Relaxed structures: amorphous As39Sb28Se33

A learned potential made each cell by melting and quenching, and DFT then relaxed it at 0 K.

A cell of the glass, with its volume free (As38Sb28Se33), relaxed in r2SCAN+rVV10:
99
Lattice="14.2148 0 0 0 14.2148 0 0 0 14.2148" pbc="T T T"
As 2.659 10.541 0.1
As 11.649 9.496 0.223
Se 4.693 9.219 0.269
Sb 1.936 0.361 0.354
Sb 6.524 11.075 0.388
Sb 0.71 5.096 0.605
Se 3.235 2.633 0.652
As 14.004 12.105 0.751
As 0.971 8.851 0.99
Sb 7.309 2.735 1.209
As 9.629 8.509 1.22
Sb 9.937 1.622 1.542
As 12.413 13.772 1.608
As 13.286 10.153 2.043
Se 7.976 9.939 2.256
Se 3.278 13.465 2.304
As 8.452 13.72 2.296
Se 13.248 4 2.36
As 2.374 7.802 2.73
Sb 4.437 1.573 2.806
Se 4.662 4.765 3.1
Sb 10.544 6.679 3.121
Sb 6.188 6.88 3.1
Se 8.339 5.301 3.272
Sb 13.935 0.891 3.398
Sb 10.235 12.084 3.46
Se 3.003 9.846 3.839
As 0.727 4.681 3.99
As 7.179 0.373 4.219
As 0.502 7.178 4.236
Sb 6.087 12.073 4.178
Se 0.238 12.736 4.438
As 11.665 1.501 4.757
Se 3.063 2.033 4.987
Se 9.962 8.232 5.084
Se 11.41 4.795 5.351
Se 8.443 11.294 5.371
Se 6.047 7.531 5.61
As 11.022 13.497 5.58
Sb 4.259 4.285 5.665
Sb 12.299 9.258 5.858
Se 1.975 6.904 6.105
Sb 3.862 9.001 6.116
Se 6.601 3.169 6.177
Se 4.572 11.962 6.165
Sb 8.521 13.758 6.447
Sb 13.719 4.397 6.45
Se 13.183 1.81 6.633
Se 0.949 10.532 6.865
Sb 13.879 12.814 6.946
Sb 9.602 4.798 7.286
As 13.088 7.401 7.702
Se 9.388 2.227 7.778
Se 11.101 10.31 7.917
Se 1.77 14.174 7.886
Sb 6.504 3.942 8.677
Sb 7.216 11.314 8.711
Se 3.926 3.544 8.76
As 10.93 7.865 8.818
Sb 4.452 0.861 8.868
Sb 0.124 9.357 9.052
Se 2.344 7.957 9.206
Se 11.045 5.036 9.329
Sb 7.774 8.496 9.548
As 3.29 11.462 9.481
Sb 11.262 1.864 9.616
Se 5.747 6.866 9.832
Se 10.956 13.478 9.765
As 0.811 0.115 10.061
Se 6.767 1.584 10.082
Se 5.383 12.391 10.305
As 3.62 9.339 10.733
Sb 8.642 12.908 10.815
As 2.831 1.292 11.031
As 13.395 4.279 11.184
As 11.556 8.132 11.217
As 1.715 12.279 11.247
As 13.565 6.73 11.628
Sb 4.092 5.798 11.72
As 9.838 2.519 11.848
As 9.728 10.674 11.771
As 9.715 6.634 11.931
Sb 5.465 2.37 12.326
As 1.708 9.441 12.285
As 7.528 9.717 12.324
As 3.412 13.575 12.534
Se 0.967 3.618 12.68
As 12.665 12.169 12.841
As 11.816 3.484 12.956
Sb 7.427 4.364 13.043
Se 2.406 7.193 13.126
As 10.072 0.501 13.27
As 12.56 0.385 13.457
As 8.232 7.73 13.576
Se 6.599 0.655 13.891
As 10.825 5.482 13.88
Se 5.4 5.792 13.938
As 10.504 11.627 13.947
As 12.96 6.726 14.005

A cell of the glass, with its volume free (As40Sb28Se33), relaxed in r2SCAN+rVV10:
101
Lattice="14.3388 0 0 0 14.3388 0 0 0 14.3388" pbc="T T T"
As 7.551 7.877 0.132
Sb 0.404 11.577 0.084
Se 2.997 3.824 0.254
Se 6.144 2.057 0.682
Se 12.931 3.243 0.723
Sb 7.433 12.981 0.703
Se 2.826 11.807 1.016
Sb 12.566 9.396 1.193
Sb 12.565 0.788 1.587
As 0.717 6.288 1.687
Se 4.22 7.973 1.685
As 6.264 6.707 1.868
As 0.702 8.728 1.947
Se 6.602 10.85 1.94
Sb 5.19 14.293 1.91
Sb 8.32 2.348 2.079
Sb 8.917 9.535 2.128
As 4.09 4.401 2.331
Se 11.367 7.361 2.277
Se 8.952 14.176 2.488
As 0.633 0.307 2.804
As 2.816 6.436 3.049
Se 13.993 12.51 3.379
Se 11.594 1.939 3.741
As 7.357 7.978 3.718
As 3.183 2.678 3.877
As 0.887 3.658 3.935
Se 8.899 6.157 4.019
Se 9.889 10.908 4.194
Se 6.952 2.512 4.309
Se 0.143 8.779 4.265
As 3.725 12.32 4.393
Se 12.5 5.188 4.525
Sb 12.137 7.716 4.861
Sb 13.932 1.537 4.957
As 6.773 13.158 5.122
As 5.105 5.764 5.151
Sb 1.207 11.744 5.35
Sb 7.502 4.703 5.689
As 4.452 10.331 5.746
As 1.619 5.169 5.754
Sb 10.801 13.559 5.773
Se 4.629 14.098 5.796
As 3.731 3.872 6.013
Sb 8.771 9.892 6.284
Sb 8.291 0.349 6.74
Sb 12.343 3.779 6.722
As 6.518 11.328 6.739
Se 1.454 13.883 6.822
As 5.077 7.436 7.014
As 1.639 8.228 7.215
Se 13.744 7.43 7.606
As 10.342 11.635 7.628
As 11.985 0.578 7.794
Sb 0.373 4.691 8.107
Sb 10.582 5.569 8.076
Se 7.192 7.056 8.112
Sb 3.58 11.411 8.141
As 13.616 10.925 8.318
As 3.205 6.569 8.434
Se 1.704 2.319 8.465
Se 8.825 3.602 8.508
As 8.61 12.943 8.803
Sb 14.113 13.538 8.813
As 1.476 9.954 8.991
As 5.42 0.189 9.331
As 5.389 2.701 9.453
As 10.42 0.02 9.644
Se 5.034 9.765 9.595
As 3.079 3.406 10.051
Sb 7.239 5.317 10.165
As 9.111 1.984 10.315
Se 10.792 10.017 10.335
As 3.517 8.078 10.392
As 3.293 14.01 10.519
As 11.343 5.715 10.569
As 12.961 10.895 10.751
Se 13.037 2.093 11.006
As 9.289 6.93 10.998
As 14.182 8.828 11.496
Se 5.292 6.955 11.675
Sb 6.671 0.135 11.756
Se 7.554 10.666 11.838
As 3.093 1.723 11.851
As 5.449 2.521 11.967
Sb 10.799 3.126 12.046
Se 0.446 5.15 12.133
Sb 12.001 13.704 12.11
As 4.574 12.875 12.338
Se 1.57 9.955 12.707
Sb 9.888 9.813 12.763
Se 8.054 3.923 12.916
Sb 0.276 2.756 13.11
Sb 5.77 9.239 13.06
Se 12.65 8.066 13.248
Se 0.194 13.851 13.254
Se 10.333 0.889 13.423
Sb 9.272 6.099 13.537
Sb 2.186 6.204 13.785
Se 10.87 11.939 13.882
As 3.394 13.895 14.284

A cell of the glass, with its volume free (As38Sb28Se33), relaxed in r2SCAN+rVV10:
99
Lattice="14.2814 0 0 0 14.2814 0 0 0 14.2814" pbc="T T T"
As 8.535 2.515 0.039
As 4.016 4.265 0.463
As 0.402 9.554 0.482
As 3.192 11.488 0.513
As 6.824 11.583 0.737
Sb 11.466 7.333 0.762
As 5.846 9.294 0.76
As 5.079 0.58 0.917
As 6.375 4.55 1.182
As 7.519 0.565 1.325
Se 0.844 2.325 1.313
Sb 10.141 13.119 1.29
Se 10.397 9.611 1.447
Sb 14.001 4.654 1.52
Sb 3.49 6.64 1.674
Se 12.71 12.586 1.774
As 10.669 1.408 2.045
As 4.898 12.6 1.983
As 13.718 8.007 2.127
Se 7.382 8.227 2.237
As 1.452 11.213 2.211
Sb 3.055 2.99 2.626
As 5.95 6.382 2.855
As 11.805 3.962 2.995
Sb 10.271 6.099 3.11
As 2.172 9.182 3.442
Sb 12.153 9.785 3.448
As 7.912 1.771 3.483
Se 2.134 5.317 3.511
Se 9.153 12.329 3.6
Se 4.462 9.771 3.828
Se 2.474 13.088 4.014
As 11.556 0.697 4.22
Se 5.898 1.423 4.791
Sb 5.523 4.055 4.813
As 9.228 0.079 4.866
Se 11.329 7.723 4.858
Se 0.552 1.823 5.127
As 11.426 2.994 5.207
Se 0.789 9.885 5.348
Sb 0.113 12.511 5.502
Sb 3.658 11.404 5.756
Sb 8.224 4.338 5.864
Sb 7.203 10.386 5.942
Se 5.93 12.667 6
Se 0.246 5.912 6.229
Sb 2.708 6.748 6.423
Se 7.893 6.87 6.385
Sb 2.592 1.102 6.546
As 13.359 2.884 6.754
As 3.99 4.404 7.001
Se 5.272 8.973 7.092
Se 12.609 11.066 7.17
Se 1.595 13.166 7.581
Se 12.374 0.907 7.766
Sb 10.057 12.853 7.784
Sb 9.847 7.526 7.962
As 11.09 5.117 8.146
Sb 13.881 7.749 8.051
As 8.435 10.733 8.251
Sb 7.322 3.381 8.431
As 1.841 2.689 8.592
As 5.552 5.468 8.625
Se 8.512 0.42 8.848
As 2.117 7.372 9.012
As 2.585 9.809 9.107
Sb 13.431 11.931 9.45
Sb 6.453 12.054 9.397
Sb 5.185 9.383 9.663
Sb 10.679 1.605 9.818
As 9.539 4.116 9.798
As 3.929 2.305 9.882
As 12.43 6.336 9.871
Se 8.059 7.379 9.962
As 0.656 1.191 10.219
Se 11.025 12.483 10.233
Se 4.305 4.598 10.531
Sb 0.37 5.004 10.476
Se 13.643 9.618 10.783
Se 13.331 2.786 11.067
As 1.636 10.21 11.332
Se 7.873 11.824 11.606
As 2.44 1.903 11.822
As 3.206 13.859 12.028
Sb 8.945 8.397 12.179
Se 7.05 2.893 12.476
Se 0.072 12.901 12.715
As 5.49 0.05 12.805
Se 0.226 6.359 12.801
Se 6.395 8.565 12.817
As 5.805 11.882 12.812
Se 9.984 1.11 12.898
Sb 6.685 5.443 12.942
Sb 2.071 8.137 13.041
Se 9.189 6.057 13.342
Sb 12.698 11.198 13.84
Se 12.135 4.139 13.995
Sb 12.276 1.556 14.137
As 1.939 13.567 14.123

A cell of the glass, with its volume free (As40Sb28Se33), relaxed in r2SCAN+rVV10:
101
Lattice="14.2024 0 0 0 14.2024 0 0 0 14.2024" pbc="T T T"
Se 2.895 1.867 0.086
Sb 6.019 10.326 0.222
Se 12.873 12.528 0.527
As 5.706 6.717 0.693
Sb 11.189 7.599 0.761
Sb 0.422 5.038 0.944
Se 9.442 12.187 1.045
Sb 7.749 14.136 1.322
As 5.516 2.299 1.594
As 3.545 7.6 1.613
Se 8.402 8.59 1.718
Sb 11.071 3.764 1.769
As 0.898 9.969 2.047
Sb 2.239 0.389 2.085
As 3.867 4.058 2.198
Se 11.364 1.121 2.286
As 4.76 9.507 2.454
Se 5.85 12.921 2.724
Se 7.561 3.116 2.774
As 13.507 11.745 2.752
Se 12.886 5.377 2.917
As 2.972 11.157 2.852
Se 11.903 9.949 3.04
Se 0.676 2.201 3.194
As 4.693 0.755 3.394
Sb 9.502 10.998 3.359
As 5.498 5.489 3.49
As 8.16 7.016 3.529
Sb 9.222 0.577 4.149
Sb 1.227 8.378 4.226
Sb 12.992 0.642 4.43
As 6.3 3.542 4.782
Se 9.919 7.927 4.984
Se 10.707 12.805 4.996
Sb 10.666 5.396 5.079
As 4.386 6.899 5.194
As 2.926 10.26 5.185
As 10.939 2.309 5.326
As 6.625 8.046 5.294
Sb 0.12 3.721 5.988
Se 2.697 3.777 6.036
As 8.247 4.587 6.002
Se 13.526 8.6 6.015
Sb 1.335 12.245 5.981
As 6.066 11.115 6.128
As 3.364 13.972 6.087
Se 7.283 0.847 6.195
As 8.468 10.943 6.779
Se 14.117 1.372 6.991
As 5.055 5.379 7.061
As 7.295 6.525 7.182
Sb 5.634 13.421 7.432
Se 10.759 1.883 7.649
Sb 1.006 7.305 7.581
Sb 2.633 1.747 7.846
Sb 11.424 6.402 7.758
As 4.887 9.786 7.92
Se 12.309 12.395 8.066
Sb 8.563 3.104 8.267
As 13.742 5.188 8.349
As 8.423 9.079 8.326
As 8.672 12.765 8.426
Se 5.235 2.2 8.514
As 1.284 11.249 8.455
Se 9.79 5.232 9.389
Sb 4.153 6.313 9.438
As 3.522 11.358 9.404
As 14.189 13.201 9.436
As 10.484 9.512 9.549
As 2.431 4.189 9.834
Sb 0.249 9.052 9.753
As 6.523 9.713 9.777
As 10.613 12.047 9.751
As 7.026 12.088 10.218
Se 8.893 1.059 10.504
Se 12.631 1.616 10.726
Se 6.096 5.191 10.696
As 2.819 9.317 10.675
Se 2.532 0.562 10.772
Sb 4.564 2.909 10.901
Sb 13.577 6.045 11.25
Se 13.504 12.074 11.455
Sb 9.182 8.968 11.818
Sb 10.925 0.095 11.947
As 1.407 4.493 12.026
Sb 11.435 4.186 12.112
Se 8.409 11.492 12.116
Sb 0.805 1.661 12.367
Sb 7.545 2.146 12.456
As 5.481 8.186 12.883
As 2.285 10.217 12.922
Se 11.227 9.573 13.247
Se 6.462 14.117 13.205
Se 4.126 11.715 13.266
As 3.096 7.933 13.385
Sb 0.826 12.972 13.387
Se 9.878 5.843 13.539
Se 13.746 7.163 13.824
Se 9.721 1.827 13.894
As 12.936 3.233 14.142
Se 4.4 4.815 14.129

A cell of the glass, with its volume free (As38Sb28Se33), relaxed in r2SCAN+rVV10:
99
Lattice="14.1774 0 0 0 14.1774 0 0 0 14.1774" pbc="T T T"
Se 8.111 10.47 0.204
As 4.821 11.956 0.216
As 2.556 11.092 0.686
Sb 1.688 3.99 0.788
As 13.966 8.855 0.847
Se 1.17 0.583 0.873
As 11.524 8.596 0.968
Sb 11.331 11.314 1.121
As 5.932 9.978 1.164
Se 7.55 1.537 1.302
As 2.457 6.49 1.439
Sb 10.126 0.593 1.715
Se 4.843 13.575 2.028
Se 13.736 10.921 2.123
As 12.746 5.739 2.279
Se 6.195 6.759 2.303
Se 13.867 3.634 2.409
Sb 2.329 13.066 2.467
As 0.485 7.287 2.668
Se 12.611 13.876 2.946
Se 4.598 3.421 2.995
Sb 7.553 3.376 3.058
Se 10.438 2.787 3.179
As 9.552 7.124 3.159
Se 9.741 11.221 3.238
Sb 4.064 5.991 3.544
Se 3.431 9.745 3.859
Sb 7.368 8.314 4.2
As 11.378 8.384 4.255
As 8.482 0.045 4.581
As 12.288 6.08 4.741
Sb 11.635 12.303 4.734
As 9.944 5.297 4.803
Sb 0.902 9.561 4.754
As 11.889 1.84 5.064
Sb 1.213 1.098 5.233
Se 7.379 2.076 5.367
Se 3.718 0.456 5.61
Sb 4.316 2.974 5.685
Se 1.761 3.656 5.653
Se 1.166 12.038 5.691
Se 6.871 6.513 6.029
Se 7.491 12.58 5.973
As 10.404 0.124 6.112
As 9.774 8.784 6.058
Sb 4.258 8.999 6.254
Se 1.859 8.066 6.66
Se 11.448 3.183 7.08
Sb 9.231 6.366 7.14
Se 4.352 11.401 7.42
As 13.611 11.928 7.371
Se 13.242 9.431 7.469
Se 14.171 0.726 7.574
Sb 13.449 4.808 7.728
As 10.989 10.245 7.665
Se 4.023 5.683 8.159
Sb 6.506 13.894 8.192
Sb 7.84 10.201 8.393
Se 6.921 3.741 8.501
Sb 4.312 3.122 8.938
Sb 8.522 1.748 8.979
Sb 1.219 13.076 9.021
As 1.089 3.491 9.421
Sb 1.844 6.085 9.409
Se 6.089 8.641 9.509
As 9.963 8.961 9.514
Se 11.953 5.698 9.668
Se 2.425 9.419 9.764
Sb 4.617 10.782 9.94
Se 7.626 12.266 9.943
Se 11.233 13.486 10.108
Se 4.38 0.305 10.314
Sb 11.802 3.368 10.849
As 12.914 10.647 10.85
As 5.92 5.89 11.097
Sb 13.581 14.176 11.075
As 5.604 3.484 11.265
As 8.372 5.687 11.315
Se 13.74 8.399 11.255
As 7.974 1.576 11.634
As 10.574 10.141 11.607
As 0.167 3.287 11.692
As 2.539 6.22 12.04
Sb 1.909 8.846 12.224
As 7.547 9.224 12.337
Sb 9.91 14.007 12.347
Sb 11.031 7.696 12.718
As 1.876 12 12.68
As 13.571 12.096 12.802
As 2.134 0.257 12.886
Sb 4.844 0.525 12.861
As 8.444 3.718 12.883
As 0.419 5.401 13.025
As 5.183 9.05 13.137
Se 4.214 3.11 13.183
As 10.867 3.807 13.319
As 8.455 7.135 13.322
Sb 4.947 6.399 13.575
As 11.555 1.462 13.726

A cell of the glass, with its volume free (As40Sb28Se33), relaxed in r2SCAN+rVV10:
101
Lattice="14.2518 0 0 0 14.2518 0 0 0 14.2518" pbc="T T T"
Se 10.938 1.98 0.132
Se 3.234 4.158 0.126
Sb 10.483 8.309 0.103
As 12.768 13.314 0.069
As 7.068 11.635 0.167
Se 8.402 13.66 0.232
As 0.976 13.707 0.468
Sb 4.114 0.377 0.698
Se 13.831 7.492 0.98
Sb 6.825 1.366 1.151
As 7.154 7.433 1.241
Se 0.472 1.653 1.389
As 1.958 7.338 1.489
Sb 7.882 4.873 1.641
As 0.695 10.482 1.811
As 4.337 10.338 1.923
Se 10.471 5.12 2.085
Sb 4.749 4.345 2.241
As 8.341 10.821 2.215
Se 12.001 13.001 2.318
As 9.097 8.457 2.394
Sb 11.671 1.361 2.618
As 3.702 12.681 2.57
As 1.197 12.751 2.756
As 12.577 7.773 3
As 1.541 5.555 3.114
As 2.4 9.234 3.112
Se 13.074 10.145 3.323
As 9.096 1.068 3.369
Sb 6.301 9.804 3.675
As 3.59 2.517 3.839
As 5.706 1.229 4.092
Se 7.31 5.507 4.103
As 3.718 6.102 4.052
Se 12.839 3.831 4.409
Sb 9.937 5.072 4.637
Sb 14.1 6.563 4.911
As 4.421 13.451 4.888
Se 6.413 12.122 5.035
Sb 9.555 13.256 5.033
As 9.352 2.49 5.328
Se 11.868 0.11 5.69
As 3.875 4.195 5.673
Se 1.178 0.689 5.788
As 2.535 10.951 5.857
As 6.946 2.227 6.057
As 4.38 9.333 6.081
Sb 13.342 12.191 6.141
Sb 0.782 8.925 6.444
Se 11.26 10.587 6.398
Sb 13.899 2.767 6.474
Se 8.742 7.888 6.558
Se 1.69 4.475 6.716
Sb 7.727 14.222 7.279
Sb 3.082 7.407 7.386
As 6.738 6.864 7.461
Se 4.064 1.448 7.654
Sb 6.279 10.286 7.745
As 10.587 7.215 7.923
As 10.051 4.814 7.986
As 1.933 0.344 8.062
As 10.034 11.24 8.399
Sb 2.458 11.8 8.411
As 7.608 4.732 8.517
Se 13.682 12.486 8.703
Sb 11.337 13.661 8.812
Se 9.072 1.568 8.902
Se 4.958 12.103 9.002
Se 6.22 8.182 9.416
Sb 13.693 6.306 9.466
As 2.634 8.881 9.507
As 0.173 8.867 9.72
Sb 1.556 3.151 9.917
Sb 5.239 1.425 9.989
Se 13.242 2.227 10.027
Se 11.227 10.06 10.14
As 9.94 7.989 10.185
Se 4.452 3.963 10.401
Sb 10.42 4.363 10.637
Se 7.757 12.763 10.69
Se 7.971 5.394 10.807
As 3.206 14.241 11.069
Se 0.946 5.317 11.334
As 11.717 6.651 11.286
Sb 9.053 0.62 11.438
Se 11.275 13.532 11.381
Sb 3.267 7.619 11.785
Se 1.521 11.319 11.811
As 13.986 0.965 11.962
As 2.083 1.871 12.194
Sb 8.374 10.676 12.181
Sb 0.717 8.882 12.406
Se 4.835 9.562 12.606
Sb 5.353 4.573 12.819
As 4.697 13.165 12.776
Se 6.433 2.208 12.872
Se 8.143 7.644 13.283
Se 12.659 11.062 13.436
As 3.261 11.233 13.433
Sb 13.33 2.852 13.768
As 10.33 11.001 14.074
